Relaxed structures: Pt2Ge on Ga2AsSb(110)

The contact is strained to fit the semiconductor's face, in one or more orientations, and the learned potential PET-MAD chose the terminations. DFT then relaxed each cell, with the semiconductor's middle held.

A periodic cell with two interfaces (As22Ga49Ge24Pt58Sb24), relaxed in r2SCAN:
177
Lattice="4.1757 5.9053 0 -12.5271 5.9053 0 4.2056 -4.2049 37.3471" pbc="T T T"
Sb -2.088 1.476 1.044
Ga -8.351 5.803 1.044
Ga -4.176 5.803 1.044
Ga 0 5.803 1.044
Ga 4.176 5.803 1.044
Sb -10.439 7.381 1.044
Sb -6.264 7.381 1.044
Sb -2.088 7.381 1.044
Ga -6.264 3.055 3.132
Ga -2.088 3.055 3.132
Ga 2.088 3.055 3.132
As -8.351 4.429 3.132
As -4.176 4.429 3.132
As 0 4.429 3.132
Ga -6.264 8.96 3.132
As -8.351 10.334 3.132
Ga 0 -0.103 5.22
Sb -2.088 1.476 5.22
Ga -8.351 5.803 5.22
Ga -4.176 5.803 5.22
Ga 0 5.803 5.22
Sb -10.439 7.381 5.22
Sb -6.264 7.381 5.22
Sb -2.088 7.381 5.22
As -8.423 4.304 7.087
Ga -2.02 3.102 7.241
Ga 2.094 3.087 7.313
As -4.151 4.406 7.277
As 0.041 4.46 7.303
As 4.157 4.476 7.318
Ga -6.354 8.967 7.273
Ga -6.306 2.999 7.537
Sb -2.989 6.372 8.945
Sb -2.044 1.486 9.346
Ga -8.291 5.247 9.305
Sb -6.701 7.504 9.481
Ga 0.284 5.47 9.621
Ga 4.45 5.059 9.782
Sb 2.08 2.332 9.922
Pt -7.176 3.001 9.961
Ga -5.492 4.528 10.738
Pt -10.112 5.783 10.811
Ga -3 3.296 10.953
Pt -4.611 6.839 10.998
Pt -1.825 5.536 11.104
Pt -0.107 1.246 11.218
Pt -8.223 8.912 11.174
Pt 2.138 4.736 11.421
As -4.934 1.888 11.811
Ga -0.059 3.683 11.821
Ga -8.131 4.22 11.919
As -6.517 7.74 12.5
Ga -1.915 0.988 12.999
Pt -10.35 4.206 13.085
Pt -8.544 6.438 13.1
Ge 1.352 0.706 13.245
Pt -5.937 5.326 13.161
Ge -3.459 5.639 13.172
Pt -0.016 5.858 13.22
Pt -2.026 3.555 13.361
Ge 3.248 3.9 13.554
Pt -4.192 8.12 13.589
Ge -5.972 2.851 13.819
Pt -0.36 1.845 14.98
Pt 2.572 2.039 14.986
Pt -2.319 6.662 15.067
Pt 0.596 -0.852 15.178
Pt -4.338 4.116 15.156
Ge -0.276 4.419 15.198
Pt 1.963 5.546 15.205
Ge -5.521 9.431 15.392
Ge -7.856 6.574 15.452
Ge -2.694 2.432 15.74
Pt -5.383 6.74 15.705
Pt -7.099 4.142 15.77
Pt -0.151 6.731 16.723
Pt 5.001 2.74 16.759
Pt 2.903 -0.308 16.857
Pt 1.025 3.439 17.048
Pt -2.006 4.586 16.993
Ge 0.87 0.991 17.088
Ge 3.241 4.402 17.094
Ge -5.501 3.086 17.384
Ge -3.779 6.302 17.444
Pt -1.72 1.167 17.654
Pt -4.638 8.837 17.679
Pt -7.014 6.144 18.012
Pt 0.945 -1.047 18.855
Pt 3.242 1.855 18.852
Pt -3.996 4.243 18.944
Pt -1.915 7.028 18.889
Ge -1.676 3.33 19.123
Ge -8.916 5.023 19.216
Ge 0.439 6.342 19.178
Ge -6.731 8.294 19.228
Pt 2.276 4.643 19.337
Pt 0.412 1.855 19.357
Pt -6.749 3.839 19.573
Pt -4.711 6.901 19.719
Pt -2.022 1.457 20.833
Pt -0.069 4.335 20.761
Ge -0.13 -0.311 20.998
Pt -4.62 2.396 20.956
Pt 2.453 0.115 21.118
Ge 2.272 2.63 21.057
Pt -2.685 5.426 21.212
Pt -7.044 6.266 21.173
Pt 4.684 3.191 21.313
Pt -9.139 3.299 21.305
Ge -2.922 7.893 21.29
Ge -5.086 4.83 21.35
Ge 0.285 6.296 22.313
Pt 0.435 1.653 22.382
Ge -1.687 3.469 22.459
Pt 2.201 4.573 22.615
Ge -8.57 5.147 22.848
Ge -6.352 7.897 22.989
Pt -4.057 3.755 23.411
Pt -1.739 7.243 23.396
Pt -2.056 1.403 23.822
Pt -6.328 5.433 23.904
Ga -0.009 -0.265 24.006
Pt -8.299 2.866 24.041
Pt 2.384 0.638 24.152
Pt 4.25 3.066 24.19
Ga -3.951 6.268 24.271
Pt 0.05 3.392 24.425
Ga -1.368 5.373 25.016
Ga 1.467 5.28 25.1
Sb 2.23 -1.805 25.366
Ga 4.625 0.853 25.365
Sb -6.147 3.354 25.55
Pt -4.167 1.479 25.726
Sb 1.959 2.397 26.028
Pt -3.47 4.487 26.039
Sb -1.707 2.507 26.243
Pt 3.512 4.586 26.363
As 0.278 0.475 27.817
As -4.275 6.407 27.756
As 4.347 0.265 27.874
Ga 2.249 -1.052 27.961
As -4.275 0.382 27.962
Ga -6.135 4.79 27.96
Ga 1.946 4.925 28.187
Ga -2.229 5.02 28.152
Sb 2.154 -2.708 29.993
Ga 4.253 1.607 29.998
Sb -6.254 3.181 30.021
Sb -2.066 3.199 30.03
Ga -4.138 7.461 30.038
Ga -0.019 1.554 30.051
Ga -4.165 1.655 30.102
Sb 2.098 3.135 30.064
Ga 2.118 -1.15 32.127
As -4.146 0.224 32.127
As 0.03 0.224 32.127
As 4.206 0.224 32.127
Ga -6.234 4.755 32.127
Ga -2.058 4.755 32.127
Ga 2.118 4.755 32.127
As -4.146 6.129 32.127
Sb 2.118 -2.729 34.215
Ga -4.146 1.598 34.215
Ga 0.03 1.598 34.215
Ga 4.206 1.598 34.215
Sb -6.234 3.176 34.215
Sb -2.058 3.176 34.215
Sb 2.118 3.176 34.215
Ga -4.146 7.503 34.215
Ga -2.058 -1.15 36.303
Ga 2.118 -1.15 36.303
As -4.146 0.224 36.303
As 0.03 0.224 36.303
As 4.206 0.224 36.303
Ga -6.234 4.755 36.303
Ga -2.058 4.755 36.303
As -4.146 6.129 36.303

A periodic cell with two interfaces (As24Ga54Ge28Pt56Sb28), relaxed in r2SCAN:
190
Lattice="4.1757 5.9053 0 -12.5271 5.9053 0 4.5749 -0.3372 41.3006" pbc="T T T"
Sb -2.088 1.476 1.044
Ga -8.351 5.803 1.044
Ga -4.176 5.803 1.044
Ga 0 5.803 1.044
Ga 4.176 5.803 1.044
Sb -10.439 7.381 1.044
Sb -6.264 7.381 1.044
Sb -2.088 7.381 1.044
Ga -2.088 3.055 3.132
Ga 2.088 3.055 3.132
As -8.351 4.429 3.132
As -4.176 4.429 3.132
As 0 4.429 3.132
Ga -6.264 8.96 3.132
Ga -2.088 8.96 3.132
As -8.351 10.334 3.132
Sb -2.088 1.476 5.22
Ga -8.351 5.803 5.22
Ga -4.176 5.803 5.22
Ga 0 5.803 5.22
Ga 4.176 5.803 5.22
Sb -10.439 7.381 5.22
Sb -6.264 7.381 5.22
Sb -2.088 7.381 5.22
Ga 2.105 3.027 7.35
Ga -2.081 3.058 7.299
As -8.378 4.421 7.298
As -4.186 4.415 7.268
As 0.017 4.41 7.264
Ga -6.302 8.966 7.307
Ga -2.113 8.967 7.297
As -8.362 10.362 7.34
Ga 0.014 5.828 9.275
Ga -4.231 5.865 9.259
Sb -2.067 1.462 9.376
Ga -8.381 5.742 9.406
Sb -6.335 7.373 9.382
Sb -2.098 7.355 9.354
Sb 2.112 1.472 9.488
Ga 4.205 5.799 9.468
Ga -2.156 3.238 11.262
As -4.288 4.5 11.293
As 0.052 4.45 11.309
Ga -2.118 8.922 11.429
Ga -6.3 8.926 11.478
As -4.202 10.283 11.496
Ga 2.16 3.083 11.565
As 4.214 4.51 11.604
Ga -4.226 5.352 13.62
Ga 0.155 5.362 13.621
Sb -7.028 7.405 13.639
Sb -1.659 7.57 13.718
Sb -2.083 2.732 13.83
Ga -4.865 10.377 13.984
Ga 4.256 5.185 14.134
Sb 1.981 2.406 14.172
Pt -4.327 7.933 14.406
Pt -2.054 5.178 14.871
Pt -4.269 3.278 15.215
Pt -0.303 1.494 15.275
Pt 1.868 4.902 15.311
Pt -5.902 5.723 15.437
Pt -10.37 5.957 15.453
Pt -8.328 8.947 15.46
Ga -2.616 9.298 15.644
Ge -6.008 8.237 16.23
Ge -0.336 4.042 16.347
Ge 1.523 7.192 16.294
Ge -8.169 5.487 16.649
Ge -4.426 4.992 17.45
Ge 3.031 3.998 17.627
Ge 1.041 0.781 17.672
Pt -2.02 5.281 17.73
Pt -4.114 9.071 17.679
Pt -6.983 10.011 17.681
Ge -1.964 7.704 17.811
Pt -9.108 7.399 17.882
Pt -0.93 2.218 17.982
Pt -3.821 2.615 17.992
Pt 0.996 5.379 18.034
Pt -6.249 6.62 18.171
Pt 1.434 2.931 19.389
Pt -5.935 3.901 19.355
Pt 3.603 5.634 19.538
Pt -3.695 6.864 19.472
Ge -5.812 8.941 19.631
Pt -6.021 11.525 19.789
Ge -0.605 4.246 19.926
Ge -7.731 5.532 19.898
Ge 1.739 7.421 19.939
Pt -0.774 6.807 19.976
Pt -3.082 4.171 20.148
Pt 4.133 2.886 20.166
Pt -6.051 6.977 21.117
Pt -3.822 9.191 21.189
Ge 2.125 1.604 21.368
Pt -0.373 1.973 21.423
Pt 1.303 5.285 21.368
Ge -1.425 8.595 21.544
Ge -3.953 5.808 21.754
Ge 3.592 4.527 21.953
Pt -6.546 9.809 21.996
Pt -1.438 5.248 22.231
Pt -8.469 6.226 22.213
Pt 1.011 8.247 22.247
Pt -6.179 4.649 22.954
Pt 1.596 3.099 23.188
Ge -1.027 3.084 23.528
Pt -4.208 7.643 23.477
Ge 0.516 6.153 23.587
Ge -6.754 7.405 23.584
Ge -4.73 10.154 23.61
Pt 1.727 0.316 23.732
Pt 3.019 6.264 23.672
Pt -3.627 4.752 23.941
Pt -1.393 7.84 23.935
Pt 4.29 3.441 24.167
Pt -1.165 5.089 25.164
Pt 1.315 8.184 25.184
Ge 2.659 1.947 25.392
Pt -3.165 9.648 25.402
Pt -5.574 6.133 25.524
Pt 0.147 2.15 25.607
Ge -3.077 6.734 25.589
Pt 2.115 4.44 25.672
Ge -4.883 3.593 25.763
Pt -6.094 10.215 25.777
Ge 4.329 5.596 25.868
Pt -8.281 6.266 26.185
Ge 0.614 6.128 26.588
Ge -6.625 8.014 26.691
Ge -1.576 3.334 27.082
Ge -4.199 9.482 27.581
Pt -5.84 4.34 27.943
Ga 3.016 4.199 28.006
Pt -3.978 6.999 27.952
Pt 0.523 8.236 27.964
Pt 0.678 3.391 28.089
Pt -1.345 5.633 28.104
Pt 4.227 6.365 28.314
Pt 6.979 5.452 28.401
Pt 4.432 2.161 28.643
Ga -3.547 4.666 29.113
Sb -1.828 7.958 29.272
Sb 2.017 1.765 29.601
Ga 5.164 4.366 29.592
Ga -7.639 5.235 29.692
Sb 2.119 7.059 29.716
Sb -5.863 7.215 29.766
Ga 0.374 5.045 29.88
As -3.742 4.171 31.748
Ga -1.767 2.665 31.887
Ga -1.638 8.699 31.869
Ga 2.436 2.766 32.019
As 4.608 4.037 32.001
Ga -5.77 8.656 32.015
As -3.718 10.07 31.954
As 0.294 4.046 32.111
Ga -3.731 5.421 33.938
Sb -1.69 7.072 33.941
Sb 2.5 1.109 34.013
Ga -7.91 5.492 34.029
Ga 4.577 5.47 34.016
Sb -5.797 7.014 34.022
Sb 2.476 7.026 33.992
Ga 0.373 5.499 34.071
Ga -1.689 2.718 36.081
Ga 2.487 2.718 36.081
As -3.776 4.092 36.081
As 0.399 4.092 36.081
As 4.575 4.092 36.081
Ga -5.864 8.623 36.081
Ga -1.689 8.623 36.081
As -3.776 9.997 36.081
Sb 2.487 1.139 38.169
Ga -7.952 5.465 38.169
Ga -3.776 5.465 38.169
Ga 0.399 5.465 38.169
Ga 4.575 5.465 38.169
Sb -5.864 7.044 38.169
Sb -1.689 7.044 38.169
Sb 2.487 7.044 38.169
Ga -1.689 2.718 40.257
Ga 2.487 2.718 40.257
As -3.776 4.092 40.257
As 0.399 4.092 40.257
As 4.575 4.092 40.257
Ga -5.864 8.623 40.257
Ga -1.689 8.623 40.257
As -3.776 9.997 40.257
